Relaxed structures: Im-3m Ta(110) on I4/mcm CuAl2(110)

11 cells of Ta(110) on 4 of CuAl2(110), with [1-15] along [1-13]; the film is strained by +0.4% and −4.2% in the plane and +2.4% along its normal. The learned potential PET-MAD placed the film on the substrate, for up to three pairs of terminations. DFT then relaxed up to 6 Å on each side of the interface, with the rest of the substrate held and the rest of the film rigid, and the same atoms of each slab alone.

The strained slab of Im-3m Ta(110) alone (Ta55), relaxed in r2SCAN+rVV10:
55
Lattice="7.1868 4.2355 0 -4.7912 8.4711 0 0 0 22.4" pbc="T T F"
Ta 0.739 1.856 6.495
Ta 5.749 3.781 6.495
Ta 2.917 4.166 6.495
Ta 0.086 4.551 6.495
Ta -2.746 4.936 6.495
Ta 5.095 6.476 6.495
Ta 2.264 6.862 6.495
Ta -0.567 7.247 6.495
Ta -3.398 7.632 6.495
Ta 1.61 9.557 6.495
Ta -1.221 9.942 6.495
Ta -0.349 0.7 8.822
Ta 1.829 3.01 8.822
Ta -1.002 3.395 8.822
Ta 4.007 5.321 8.822
Ta 1.176 5.706 8.822
Ta -1.656 6.091 8.822
Ta 3.354 8.016 8.822
Ta 0.522 8.401 8.822
Ta -2.309 8.786 8.822
Ta 2.7 10.711 8.822
Ta -0.131 11.096 8.822
Ta 0.74 1.855 11.201
Ta 5.749 3.78 11.201
Ta 2.918 4.165 11.201
Ta 0.087 4.55 11.201
Ta -2.744 4.935 11.201
Ta 5.096 6.476 11.201
Ta 2.264 6.861 11.201
Ta -0.567 7.246 11.201
Ta -3.398 7.631 11.201
Ta 1.611 9.556 11.201
Ta -1.22 9.941 11.201
Ta -0.349 0.699 13.607
Ta 1.829 3.009 13.607
Ta -1.002 3.394 13.607
Ta 4.007 5.32 13.607
Ta 1.175 5.705 13.607
Ta -1.656 6.09 13.607
Ta 3.353 8.015 13.607
Ta 0.522 8.4 13.607
Ta -2.309 8.785 13.607
Ta 2.7 10.71 13.607
Ta -0.131 11.095 13.607
Ta 0.74 1.852 15.876
Ta 5.749 3.777 15.876
Ta 2.918 4.162 15.876
Ta 0.087 4.547 15.876
Ta -2.745 4.932 15.876
Ta 5.095 6.472 15.876
Ta 2.264 6.857 15.876
Ta -0.567 7.242 15.876
Ta -3.398 7.627 15.876
Ta 1.611 9.553 15.876
Ta -1.22 9.938 15.876

The interface (Al48Cu24Ta55), relaxed in r2SCAN+rVV10:
127
Lattice="7.1868 4.2355 0 -4.7912 8.4711 0 0 0 35.84" pbc="T T F"
Al -0.008 0.748 6.71
Al -0.005 3.497 6.708
Al 4.786 3.498 6.708
Al -2.404 4.984 6.71
Al 2.387 4.984 6.71
Al -2.401 7.733 6.708
Al 2.391 7.733 6.708
Al -0.008 9.219 6.71
Al 2.391 2.121 7.959
Al -0.004 6.357 7.959
Al 4.787 6.357 7.959
Al 2.391 10.592 7.959
Cu -1.201 4.241 8.844
Cu 1.194 4.24 8.847
Cu 3.59 4.241 8.844
Cu 5.985 4.24 8.847
Cu -3.597 8.476 8.844
Cu -1.202 8.476 8.847
Cu 1.195 8.476 8.844
Cu 3.589 8.476 8.847
Al -0.005 2.123 9.547
Al -2.401 6.359 9.547
Al 2.39 6.359 9.547
Al -0.005 10.594 9.547
Al 2.393 3.469 10.941
Al -0.003 5.017 10.943
Al 4.788 5.017 10.943
Al -0.002 7.705 10.941
Al 4.789 7.704 10.941
Al -2.399 9.252 10.943
Al 2.392 9.252 10.943
Al 2.393 11.94 10.941
Al 0 2.118 12.267
Al -2.396 6.353 12.267
Al 2.396 6.353 12.267
Al 0 10.589 12.267
Cu 1.181 4.231 13.021
Cu 3.592 4.237 13.023
Cu 6.003 4.244 13.02
Cu -1.222 4.266 13.057
Cu -3.571 8.443 13.057
Cu -1.183 8.46 13.08
Cu 1.197 8.472 13.078
Cu 3.577 8.486 13.08
Al 2.397 2.116 13.774
Al -0.002 6.358 13.826
Al 4.788 6.359 13.772
Al 2.396 10.588 13.826
Al 4.832 3.405 15.045
Al 2.354 5.07 15.046
Al 0.012 0.735 15.114
Al -0.012 3.509 15.118
Al -2.394 4.962 15.253
Al -2.397 7.752 15.253
Al 2.396 7.781 15.278
Al 0 9.166 15.278
Al 2.453 2.013 16.467
Al -0.017 6.38 16.526
Al 4.733 6.467 16.464
Al 2.414 10.568 16.525
Cu 3.594 4.239 16.96
Cu 1.29 4.085 17.18
Cu 5.897 4.391 17.169
Cu -1.127 4.257 17.435
Cu -3.665 8.459 17.433
Al -0.003 2.12 17.477
Cu 1.198 8.474 17.5
Cu 3.625 8.385 17.576
Cu -1.229 8.566 17.572
Al 2.303 6.185 17.706
Al -2.395 6.359 17.692
Al 0.094 10.764 17.705
Ta 3.585 4.243 19.629
Ta 1.531 1.969 19.675
Ta 6.469 3.896 19.725
Ta 0.705 4.596 19.728
Ta 5.64 6.522 19.671
Ta 0.069 7.237 19.704
Ta 2.316 9.725 19.702
Ta -2.107 4.977 19.938
Ta -2.694 7.747 19.936
Ta 2.905 7.052 20.041
Ta -0.524 9.909 20.041
Ta 0.335 0.797 22.149
Ta 2.501 3.098 22.137
Ta 4.672 5.392 22.135
Ta -0.349 3.457 22.15
Ta 1.823 5.755 22.207
Ta -0.968 6.165 22.21
Ta 1.192 8.482 22.176
Ta 3.351 10.796 22.208
Ta 0.559 11.207 22.205
Ta 4.025 8.089 22.269
Ta -1.643 8.873 22.269
Ta 1.409 1.935 24.583
Ta 6.418 3.86 24.583
Ta 3.587 4.245 24.583
Ta 0.756 4.63 24.583
Ta -2.075 5.015 24.583
Ta 5.765 6.555 24.583
Ta 2.934 6.94 24.583
Ta 0.102 7.325 24.583
Ta -2.729 7.71 24.583
Ta 2.28 9.636 24.583
Ta -0.551 10.021 24.583
Ta 0.32 0.779 26.989
Ta 2.498 3.089 26.989
Ta -0.333 3.474 26.989
Ta 4.676 5.399 26.989
Ta 1.845 5.784 26.989
Ta -0.987 6.169 26.989
Ta 4.022 8.095 26.989
Ta 1.191 8.48 26.989
Ta -1.64 8.865 26.989
Ta 3.369 10.79 26.989
Ta 0.538 11.175 26.989
Ta 1.409 1.931 29.258
Ta 6.418 3.857 29.258
Ta 3.587 4.242 29.258
Ta 0.756 4.627 29.258
Ta -2.076 5.012 29.258
Ta 5.765 6.552 29.258
Ta 2.933 6.937 29.258
Ta 0.102 7.322 29.258
Ta -2.729 7.707 29.258
Ta 2.28 9.632 29.258
Ta -0.551 10.017 29.258
